Relaxed structures: Pm-3m NbO(100) on Fm-3m Cu(110)

3 cells of NbO(100) on 6 of Cu(110), with [010] along [1-1-2]; the film is strained by +3.9% and −2.1% in the plane and −0.2% along its normal. The learned potential PET-MAD placed the film on the substrate, for up to three pairs of terminations. DFT then relaxed up to 6 Å on each side of the interface, with the rest of the substrate held and the rest of the film rigid, and the same atoms of each slab alone.

The interface (60 Cu, 27 Nb and 27 O atoms), relaxed in r2SCAN+rVV10:
114
Lattice="2.5239 3.5694 0 -10.0957 7.1388 0 0 0 38.4" pbc="T T F"
Cu -1.258 1.783 7.383
Cu -6.306 5.352 7.383
Cu -3.782 5.352 7.383
Cu -1.258 5.352 7.383
Cu -8.83 8.921 7.383
Cu -6.306 8.921 7.383
Cu -5.044 3.568 8.518
Cu -2.52 3.568 8.518
Cu 0.004 3.568 8.518
Cu -10.092 7.137 8.518
Cu -7.568 7.137 8.518
Cu -5.044 7.137 8.518
Cu -1.257 1.785 9.816
Cu -6.305 5.354 9.816
Cu -3.781 5.354 9.816
Cu -1.257 5.354 9.816
Cu -8.829 8.924 9.816
Cu -6.305 8.924 9.816
Cu 0.001 0 11.051
Cu -5.046 3.569 11.051
Cu -2.523 3.569 11.051
Cu 0.001 3.569 11.051
Cu -7.57 7.139 11.051
Cu -5.046 7.139 11.051
Cu -1.262 1.785 12.289
Cu 1.262 1.785 12.289
Cu -6.31 5.354 12.289
Cu -3.786 5.354 12.289
Cu -1.262 5.354 12.289
Cu -6.31 8.924 12.289
Cu -2.525 3.567 13.539
Cu 0.023 3.603 13.548
Cu -7.574 7.139 13.485
Cu -2.548 7.102 13.546
Cu 0.029 0.052 13.567
Cu -5.079 7.088 13.559
Cu -1.213 1.863 14.823
Cu 1.312 1.911 14.841
Cu -6.364 5.228 14.829
Cu -3.842 5.271 14.817
Cu -1.267 5.351 14.815
Cu -6.314 8.921 14.769
Cu -7.575 7.131 15.854
Cu 0.113 0.203 16.109
Cu -2.537 3.567 16.058
Cu 0.068 3.717 16.08
Cu -5.165 6.938 16.084
Cu -2.609 6.989 16.074
Cu -6.326 8.905 17.244
Cu -1.175 2.035 17.401
Cu 1.446 2.141 17.411
Cu -6.517 5.012 17.393
Cu -3.915 5.105 17.397
Cu -1.286 5.348 17.423
Cu -7.61 7.131 18.132
Cu 0.27 0.556 18.641
Cu 0.184 3.81 18.573
Cu -5.362 6.632 18.593
Cu -2.759 6.9 18.564
Cu -2.56 3.563 18.765
Nb -0.934 2.205 20.465
Nb -4.199 4.937 20.453
Nb -1.308 5.346 20.481
Nb -7.609 7.134 20.574
Nb -4.586 7.906 20.57
Nb -8.12 9.925 20.564
O 0.294 4.028 20.709
O -2.896 6.678 20.703
O -6.351 8.92 20.721
Nb 0.739 1.113 22.647
O -0.932 2.313 22.602
O 2.012 2.91 22.641
Nb -2.565 3.572 22.582
O -4.211 4.808 22.598
O -1.304 5.355 22.593
Nb -5.866 6.027 22.645
O -4.614 7.797 22.645
O -7.621 7.125 22.674
Nb -0.902 2.376 24.713
Nb 2.035 2.941 24.735
O 0.366 4.15 24.68
Nb -4.225 4.768 24.711
Nb -1.315 5.337 24.702
O -2.971 6.559 24.681
Nb -7.608 7.141 24.738
Nb -4.667 7.73 24.738
O -6.351 8.924 24.701
Nb 0.807 1.198 26.74
Nb -2.558 3.578 26.74
Nb -5.924 5.957 26.74
O -0.9 2.357 26.811
O 2.063 2.975 26.806
O -4.265 4.737 26.811
O -1.302 5.355 26.806
O -7.63 7.116 26.811
O -4.667 7.734 26.806
O 0.372 4.152 28.835
O -2.993 6.532 28.835
O -6.358 8.912 28.835
Nb -0.879 2.37 28.98
Nb 2.026 2.925 29.006
Nb -4.244 4.749 28.98
Nb -1.339 5.305 29.006
Nb -7.609 7.129 28.98
Nb -4.704 7.685 29.006
Nb 0.806 1.198 30.882
Nb -2.559 3.578 30.882
Nb -5.924 5.957 30.882
O -0.897 2.357 31.024
O 2.045 2.949 30.996
O -4.262 4.737 31.024
O -1.32 5.329 30.996
O -7.627 7.116 31.024
O -4.686 7.708 30.996

The strained slab of Pm-3m NbO(100) alone (27 Nb and 27 O atoms), relaxed in r2SCAN+rVV10:
54
Lattice="2.5239 3.5694 0 -10.0957 7.1388 0 0 0 24" pbc="T T F"
O 0.364 4.146 6.68
O -3.002 6.526 6.681
O -6.367 8.905 6.68
Nb -0.895 2.361 6.993
Nb -4.26 4.74 6.993
Nb -7.626 7.121 6.993
Nb 2.049 2.959 7.104
Nb -1.316 5.338 7.104
Nb -4.682 7.718 7.104
Nb 0.787 1.178 8.995
Nb -2.578 3.557 8.995
Nb -5.943 5.937 8.995
O -0.902 2.357 9.069
O 2.05 2.959 9.084
O -4.268 4.737 9.069
O -1.316 5.338 9.084
O -7.633 7.117 9.069
O -4.681 7.718 9.083
O 0.365 4.149 11.115
O -3 6.529 11.115
O -6.365 8.909 11.115
Nb -0.896 2.362 11.194
Nb 2.039 2.948 11.242
Nb -4.261 4.742 11.194
Nb -1.326 5.328 11.242
Nb -7.626 7.121 11.194
Nb -4.691 7.707 11.242
Nb 0.794 1.186 13.215
Nb -2.571 3.566 13.215
Nb -5.936 5.945 13.215
O -0.912 2.345 13.286
O 2.051 2.963 13.281
O -4.278 4.724 13.286
O -1.314 5.342 13.281
O -7.643 7.104 13.286
O -4.68 7.722 13.281
O 0.36 4.14 15.31
O -3.005 6.52 15.31
O -6.371 8.899 15.31
Nb -0.891 2.357 15.456
Nb 2.014 2.913 15.482
Nb -4.256 4.737 15.456
Nb -1.351 5.293 15.482
Nb -7.622 7.116 15.456
Nb -4.717 7.672 15.482
Nb 0.794 1.186 17.357
Nb -2.571 3.566 17.357
Nb -5.937 5.945 17.357
O -0.909 2.345 17.499
O 2.032 2.937 17.472
O -4.275 4.724 17.499
O -1.333 5.316 17.472
O -7.64 7.104 17.499
O -4.698 7.696 17.472
